Relaxed crystal structures

Ca3RuInP4 (P4/nmm), relaxed in r2SCAN:
{"group": "P4/nmm", "origin": 2, "cell": {"a": 4.156, "c": 23.494}, "sites": [["Ca", "2c", 0.25, 0.25, 0.1252], ["Ca", "2c", 0.25, 0.25, 0.3672], ["Ca", "2c", 0.25, 0.25, 0.7614], ["Ru", "2c", 0.25, 0.25, 0.5455], ["In", "2a", 0.75, 0.25, 0], ["P", "2b", 0.75, 0.25, 0.5], ["P", "2c", 0.25, 0.25, 0.2437], ["P", "2c", 0.25, 0.25, 0.6392], ["P", "2c", 0.25, 0.25, 0.8971]]}

Ca3RuInP4 (P2/m), relaxed in r2SCAN:
{"group": "P2/m", "cell": {"a": 6.631, "b": 4.035, "c": 15.3, "beta": 91.44}, "sites": [["Ca", "1e", 0.5, 0.5, 0], ["Ca", "1c", 0, 0, 0.5], ["Ca", "2n", 0.2135, 0.5, 0.2078], ["Ca", "2m", 0.6955, 0, 0.3041], ["In", "2m", 0.1286, 0, 0.9132], ["Ru", "2n", 0.3681, 0.5, 0.4128], ["P", "2m", 0.2552, 0, 0.0755], ["P", "2n", 0.2525, 0.5, 0.8268], ["P", "2n", 0.709, 0.5, 0.4414], ["P", "2m", 0.2688, 0, 0.3502]]}

Ca3RuInP4 (P21212), relaxed in r2SCAN:
{"group": "P2_12_12", "cell": {"a": 6.669, "b": 15.449, "c": 7.933}, "sites": [["Ca", "2b", 0, 0.5, 0.6324], ["Ca", "2b", 0, 0.5, 0.1196], ["Ca", "4c", 0.1792, 0.2094, 0.3698], ["Ca", "4c", 0.1853, 0.2025, 0.8794], ["Ru", "4c", 0.1215, 0.9228, 0.1263], ["In", "4c", 0.1367, 0.9163, 0.6231], ["P", "4c", 0.2101, 0.063, 0.1278], ["P", "4c", 0.2535, 0.0767, 0.6211], ["P", "4c", 0.2595, 0.8387, 0.3499], ["P", "4c", 0.2565, 0.8411, 0.8993]]}

Ca3RuInP4 (P21/m), relaxed in r2SCAN:
{"group": "P2_1/m", "cell": {"a": 16.575, "b": 3.982, "c": 6.917, "beta": 120.3}, "sites": [["Ca", "2e", 0.2386, 0.75, 0.5071], ["Ca", "2e", 0.1142, 0.75, 0.8099], ["Ca", "2e", 0.3676, 0.75, 0.2101], ["Ru", "2e", 0.0672, 0.25, 0.1233], ["In", "2e", 0.4115, 0.25, 0.8338], ["P", "2e", 0.0393, 0.75, 0.2542], ["P", "2e", 0.2176, 0.25, 0.1881], ["P", "2e", 0.2614, 0.25, 0.8523], ["P", "2e", 0.4696, 0.75, 0.7056]]}

Ca3RuInP4 (P-4m2), relaxed in r2SCAN:
{"group": "P-4m2", "cell": {"a": 4.029, "c": 24.678}, "sites": [["Ru", "1a", 0, 0, 0], ["Ru", "1b", 0.5, 0.5, 0], ["P", "2g", 0, 0.5, 0.0458], ["Ca", "2g", 0, 0.5, 0.898], ["P", "2g", 0, 0.5, 0.1455], ["In", "2e", 0, 0, 0.215], ["P", "2g", 0, 0.5, 0.7185], ["Ca", "2g", 0, 0.5, 0.3228], ["Ca", "2g", 0, 0.5, 0.5534], ["P", "2g", 0, 0.5, 0.4331]]}

Ca3RuInP4 (Cmc21), relaxed in r2SCAN:
{"group": "Cmc2_1", "cell": {"a": 4.12, "b": 48.716, "c": 12.067}, "sites": [["Ca", "4a", 0, 0.5118, 0.728], ["Ca", "4a", 0, 0.5409, 0.4296], ["Ca", "4a", 0, 0.071, 0.845], ["Ca", "4a", 0, 0.5674, 0.156], ["Ca", "4a", 0, 0.099, 0.5609], ["Ca", "4a", 0, 0.1308, 0.2606], ["Ca", "4a", 0, 0.1524, 0.7723], ["Ca", "4a", 0, 0.1942, 0.065], ["Ca", "4a", 0, 0.2037, 0.4003], ["In", "4a", 0, 0.0132, 0.0486], ["In", "4a", 0, 0.6238, 0.9548], ["In", "4a", 0, 0.6492, 0.4498], ["Ru", "4a", 0, 0.2464, 0.8988], ["Ru", "4a", 0, 0.2493, 0.2339], ["Ru", "4a", 0, 0.2537, 0.5667], ["P", "4a", 0, 0.5323, 0.9479], ["P", "4a", 0, 0.0321, 0.2511], ["P", "4a", 0, 0.0391, 0.5997], ["P", "4a", 0, 0.6003, 0.3757], ["P", "4a", 0, 0.6065, 0.7517], ["P", "4a", 0, 0.1048, 0.0534], ["P", "4a", 0, 0.1614, 0.5505], ["P", "4a", 0, 0.6782, 0.2483], ["P", "4a", 0, 0.6775, 0.899], ["P", "4a", 0, 0.7239, 0.8977], ["P", "4a", 0, 0.7267, 0.2392], ["P", "4a", 0, 0.7309, 0.5629]]}

Ca3RuInP4 (Cmc21), relaxed in r2SCAN:
{"group": "Cmc2_1", "cell": {"a": 4.109, "b": 49.616, "c": 11.509}, "sites": [["Ca", "4a", 0, 0.0009, 0.089], ["Ca", "4a", 0, 0.0632, 0.819], ["Ca", "4a", 0, 0.0654, 0.5004], ["Ca", "4a", 0, 0.0681, 0.1818], ["Ca", "4a", 0, 0.1302, 0.9138], ["Ca", "4a", 0, 0.1318, 0.4146], ["Ca", "4a", 0, 0.1961, 0.6812], ["Ca", "4a", 0, 0.198, 0.3208], ["Ca", "4a", 0, 0.1989, -0.0057], ["In", "4a", 0, 0.5092, 0.8332], ["In", "4a", 0, 0.6228, 0.1679], ["In", "4a", 0, 0.6399, 0.67], ["Ru", "4a", 0, 0.2529, 0.8343], ["Ru", "4a", 0, 0.2443, 0.5004], ["Ru", "4a", 0, 0.2502, 0.1625], ["P", "4a", 0, 0.0201, 0.341], ["P", "4a", 0, 0.5396, 0.6542], ["P", "4a", 0, 0.5435, 0.023], ["P", "4a", 0, 0.588, 0.9788], ["P", "4a", 0, 0.5919, 0.3454], ["P", "4a", 0, 0.1106, 0.6598], ["P", "4a", 0, 0.1525, 0.1586], ["P", "4a", 0, 0.6693, 0.8506], ["P", "4a", 0, 0.6751, 0.4874], ["P", "4a", 0, 0.7309, 0.8373], ["P", "4a", 0, 0.7219, 0.5024], ["P", "4a", 0, 0.7266, 0.1569]]}

Ca3RuInP4 (Cm), relaxed in r2SCAN:
{"group": "Cm", "cell": {"a": 50.42, "b": 4.112, "c": 11.464, "beta": 98.88}, "sites": [["Ca", "2a", 0.0009, 0, 0.0896], ["Ca", "2a", 0.9992, 0, 0.5886], ["Ca", "2a", 0.0629, 0, 0.8634], ["Ca", "2a", 0.9372, 0, 0.2775], ["Ca", "2a", 0.0653, 0, 0.5455], ["Ca", "2a", 0.9348, 0, 0.9566], ["Ca", "2a", 0.0678, 0, 0.228], ["Ca", "2a", 0.9322, 0, 0.6366], ["Ca", "2a", 0.1302, 0, -0.0013], ["Ca", "2a", 0.8703, 0, 0.3265], ["Ca", "2a", 0.1309, 0, 0.5036], ["Ca", "2a", 0.8686, 0, 0.8253], ["Ca", "2a", 0.1958, 0, 0.7902], ["Ca", "2a", 0.8045, 0, 0.0448], ["Ca", "2a", 0.1974, 0, 0.4627], ["Ca", "2a", 0.8025, 0, 0.6894], ["Ca", "2a", 0.1972, 0, 0.1254], ["Ca", "2a", 0.8024, 0, 0.361], ["In", "2a", 0.5092, 0, 0.8395], ["In", "2a", 0.4907, 0, 0.3271], ["In", "2a", 0.6223, 0, 0.2523], ["In", "2a", 0.3777, 0, 0.5849], ["In", "2a", 0.6393, 0, 0.7557], ["In", "2a", 0.3605, 0, 0.0755], ["Ru", "2a", 0.249, 0, -0.0087], ["Ru", "2a", 0.2518, 0, 0.6649], ["Ru", "2a", 0.2478, 0, 0.3286], ["Ru", "2a", 0.7488, 0, 0.1622], ["Ru", "2a", 0.7553, 0, 0.8339], ["Ru", "2a", 0.7514, 0, 0.4954], ["P", "2a", 0.0198, 0, 0.3547], ["P", "2a", 0.9799, 0, 0.8277], ["P", "2a", 0.1099, 0, 0.7402], ["P", "2a", 0.8894, 0, 0.0853], ["P", "2a", 0.152, 0, 0.2603], ["P", "2a", 0.848, 0, 0.5568], ["P", "2a", 0.5392, 0, 0.6803], ["P", "2a", 0.4603, 0, 0.1273], ["P", "2a", 0.5435, 0, 0.0519], ["P", "2a", 0.4564, 0, 0.4939], ["P", "2a", 0.5879, 0, 0.0384], ["P", "2a", 0.4121, 0, 0.419], ["P", "2a", 0.5905, 0, 0.4053], ["P", "2a", 0.4084, 0, 0.7839], ["P", "2a", 0.6711, 0, 0.9588], ["P", "2a", 0.3311, 0, 0.2366], ["P", "2a", 0.672, 0, 0.601], ["P", "2a", 0.3249, 0, 0.8693], ["P", "2a", 0.7275, 0, 0.9727], ["P", "2a", 0.2707, 0, 0.1771], ["P", "2a", 0.7302, 0, 0.6526], ["P", "2a", 0.2773, 0, 0.8499], ["P", "2a", 0.7241, 0, 0.3156], ["P", "2a", 0.275, 0, 0.5075]]}

Ca3RuInP4 (Cc), relaxed in r2SCAN:
{"group": "Cc", "cell": {"a": 12.773, "b": 9.954, "c": 6.445, "beta": 90.65}, "sites": [["Ca", "4a", 0.118, 0.1275, 0.53], ["Ca", "4a", 0.8798, 0.8702, 0.463], ["Ca", "4a", -0.0035, 0.4014, 0.2508], ["Ru", "4a", 0.2936, 0.1182, 0.098], ["In", "4a", 0.2054, 0.3657, 0.9248], ["P", "4a", 0.1062, 0.1587, 0.0573], ["P", "4a", 0.3967, 0.3137, 0.0027], ["P", "4a", 0.3336, 0.0684, 0.4241], ["P", "4a", 0.1555, 0.4052, 0.5534]]}

Ca3RuInP4 (Pmn21), relaxed in r2SCAN:
{"group": "Pmn2_1", "cell": {"a": 4.095, "b": 14.819, "c": 6.728}, "sites": [["Ru", "2a", 0, 0.661, 0.125], ["In", "2a", 0, 0.825, 0.8856], ["P", "2a", 0, 0.8084, 0.2658], ["P", "2a", 0, 0.6565, 0.7724], ["P", "2a", 0, 0.3924, 0.7105], ["P", "2a", 0, 0.0862, 0.257], ["Ca", "2a", 0, 0.2609, 0.0216], ["Ca", "2a", 0, 0.0556, 0.7313], ["Ca", "2a", 0, 0.4753, 0.3355]]}

Ca3RuInP4 (C2/m), relaxed in r2SCAN:
{"group": "C2/m", "cell": {"a": 16.013, "b": 4.069, "c": 24.473, "beta": 90.16}, "sites": [["Ca", "4i", -0.0012, 0, 0.1387], ["Ca", "4i", 0.0531, 0, 0.2969], ["Ca", "4i", 0.1831, 0, 0.6563], ["Ca", "4i", 0.1912, 0, 0.9369], ["Ca", "4i", 0.202, 0, 0.1896], ["Ca", "4i", 0.3989, 0, 0.5684], ["Ru", "4i", 0.1958, 0, 0.5215], ["Ru", "4i", 0.4036, 0, 0.4331], ["In", "4i", 0.4124, 0, 0.9635], ["In", "4i", 0.4091, 0, 0.2403], ["P", "4i", 0.0516, 0, 0.5348], ["P", "4i", 0.1678, 0, 0.803], ["P", "4i", 0.1745, 0, 0.0685], ["P", "4i", 0.1888, 0, 0.3641], ["P", "4i", 0.2621, 0, 0.439], ["P", "4i", 0.4304, 0, 0.7904], ["P", "4i", 0.4342, 0, 0.0676], ["P", "4i", 0.4531, 0, 0.3442]]}
